Relaxed structures: Pmmn Cu3Al(021) on P63/m Si3N4(10-10)

2 cells of Cu3Al(021) on 4 of Si3N4(10-10), with [100] along [1-213]; the film is strained by +4.9% and −2.6% in the plane and −2.1% along its normal. The learned potential PET-MAD placed the film on the substrate, for up to three pairs of terminations. DFT then relaxed up to 6 Å on each side of the interface, with the rest of the substrate held and the rest of the film rigid, and the same atoms of each slab alone.

The strained slab of Pmmn Cu3Al(021) alone (24 Al and 72 Cu atoms), relaxed in r2SCAN+rVV10:
96
Lattice="2.9027 7.5971 0 -8.7082 7.5971 0 0 0 25.6" pbc="T T F"
Al -2.557 7.252 7.095
Cu -7.673 9.167 7.13
Al -1.106 11.051 7.095
Cu -6.222 12.966 7.13
Cu -1.471 2.506 7.163
Cu -0.02 6.305 7.163
Cu -5.1 8.206 7.165
Cu -3.648 12.005 7.165
Al -7.091 6.781 7.533
Al -5.639 10.58 7.533
Cu -2.021 4.879 7.643
Cu -4.569 5.836 7.625
Cu -0.569 8.678 7.643
Cu -3.118 9.634 7.625
Cu 0.512 3.935 7.66
Cu 1.963 7.733 7.66
Al -0.208 2.033 9.231
Al 1.243 5.832 9.231
Cu -3.842 7.732 9.244
Cu -6.366 8.677 9.242
Cu -2.391 11.53 9.244
Cu -4.914 12.476 9.242
Cu -2.75 2.982 9.271
Cu -1.298 6.78 9.271
Cu -0.772 4.416 9.846
Al -3.298 5.358 9.822
Cu -5.848 6.312 9.822
Cu 0.679 8.214 9.846
Al -1.847 9.157 9.822
Cu -4.397 10.111 9.822
Cu -6.884 11.038 9.826
Cu -5.433 14.836 9.826
Cu -1.484 2.507 11.4
Cu -0.033 6.305 11.4
Cu -2.563 7.252 11.401
Al -5.114 8.208 11.407
Cu -7.642 9.146 11.402
Cu -1.111 11.051 11.401
Al -3.662 12.007 11.407
Cu -6.191 12.944 11.402
Al 0.511 3.925 12.01
Cu -2.037 4.879 12.03
Cu -4.562 5.836 12.017
Cu -7.128 6.786 12.013
Al 1.962 7.723 12.01
Cu -0.586 8.678 12.03
Cu -3.11 9.635 12.017
Cu -5.676 10.584 12.013
Cu -0.182 2.025 13.569
Al -2.731 2.982 13.59
Cu 1.27 5.824 13.569
Al -1.279 6.78 13.59
Cu -3.801 7.718 13.584
Cu -6.367 8.668 13.582
Cu -2.35 11.517 13.584
Cu -4.916 12.467 13.582
Cu -0.731 4.402 14.166
Cu -3.293 5.358 14.171
Al -5.811 6.295 14.155
Cu 0.721 8.2 14.166
Cu -1.841 9.157 14.171
Al -4.359 10.094 14.155
Cu -6.911 11.049 14.168
Cu -5.46 14.848 14.168
Cu -1.449 2.499 15.722
Cu 0.002 6.298 15.722
Cu -2.592 7.266 15.742
Cu -5.086 8.198 15.727
Al -7.647 9.156 15.736
Cu -1.141 11.064 15.742
Cu -3.635 11.996 15.727
Al -6.196 12.955 15.736
Cu 0.522 3.931 16.289
Al -2.011 4.879 16.31
Cu -4.555 5.83 16.301
Cu -7.09 6.778 16.288
Cu 1.974 7.729 16.289
Al -0.56 8.677 16.31
Cu -3.104 9.628 16.301
Cu -5.639 10.577 16.288
Cu -0.205 2.034 17.918
Cu -2.742 2.981 17.883
Cu 1.246 5.832 17.918
Cu -1.29 6.779 17.883
Cu -6.367 8.68 17.912
Cu -4.915 12.479 17.912
Al -3.846 7.735 18
Al -2.395 11.534 18
Cu -0.741 4.404 18.384
Cu -3.27 5.349 18.4
Cu -5.845 6.312 18.368
Cu 0.711 8.203 18.384
Cu -1.819 9.147 18.4
Cu -4.394 10.111 18.368
Al -6.91 11.055 18.446
Al -5.459 14.853 18.446
